Relaxed structures: Tl3ClBr2

Biaxial strain was applied to Tl3ClBr2 in the (0001) plane. Positive strain is tensile. Indices refer to the conventional cell of the ordered crystal (P-6m2). The atoms and the rest of the lattice relaxed, so that the only stress is the imposed one.

Tl3ClBr2 (P-6m2), relaxed in PBE (VASP):
{"group": "P-6m2", "cell": {"a": 4.586, "c": 12.278}, "sites": [["Br", "2h", "1/3", "2/3", 0.3281], ["Cl", "1a", 0, 0, 0], ["Tl", "1f", "2/3", "1/3", 0.5], ["Tl", "2i", "2/3", "1/3", 0.1579]]}

Tl3ClBr2 (P-6m2), -2.4% biaxial strain in the (0001) plane, relaxed in PBE (VASP):
{"group": "P-6m2", "cell": {"a": 4.476, "c": 12.543}, "sites": [["Br", "2h", "1/3", "2/3", 0.3286], ["Cl", "1a", 0, 0, 0], ["Tl", "1f", "2/3", "1/3", 0.5], ["Tl", "2i", "2/3", "1/3", 0.1582]]}

Tl3ClBr2 (P-6m2), -1.2% biaxial strain in the (0001) plane, relaxed in PBE (VASP):
{"group": "P-6m2", "cell": {"a": 4.531, "c": 12.411}, "sites": [["Br", "2h", "1/3", "2/3", 0.3284], ["Cl", "1a", 0, 0, 0], ["Tl", "1f", "2/3", "1/3", 0.5], ["Tl", "2i", "2/3", "1/3", 0.1581]]}

Tl3ClBr2 (P-6m2), +1.2% biaxial strain in the (0001) plane, relaxed in PBE (VASP):
{"group": "P-6m2", "cell": {"a": 4.641, "c": 12.149}, "sites": [["Br", "2h", "1/3", "2/3", 0.3278], ["Cl", "1a", 0, 0, 0], ["Tl", "1f", "2/3", "1/3", 0.5], ["Tl", "2i", "2/3", "1/3", 0.1577]]}

Tl3ClBr2 (P-6m2), +2.4% biaxial strain in the (0001) plane, relaxed in PBE (VASP):
{"group": "P-6m2", "cell": {"a": 4.696, "c": 12.025}, "sites": [["Br", "2h", "1/3", "2/3", 0.3274], ["Cl", "1a", 0, 0, 0], ["Tl", "1f", "2/3", "1/3", 0.5], ["Tl", "2i", "2/3", "1/3", 0.1576]]}

Tl3ClBr2 (P-6m2), +2.4% biaxial strain in the (0001) plane, other dimensions held, relaxed in PBE (VASP):
{"group": "P-6m2", "cell": {"a": 4.696, "c": 12.278}, "sites": [["Br", "2h", "1/3", "2/3", 0.3278], ["Cl", "1a", 0, 0, 0], ["Tl", "1f", "2/3", "1/3", 0.5], ["Tl", "2i", "2/3", "1/3", 0.1579]]}
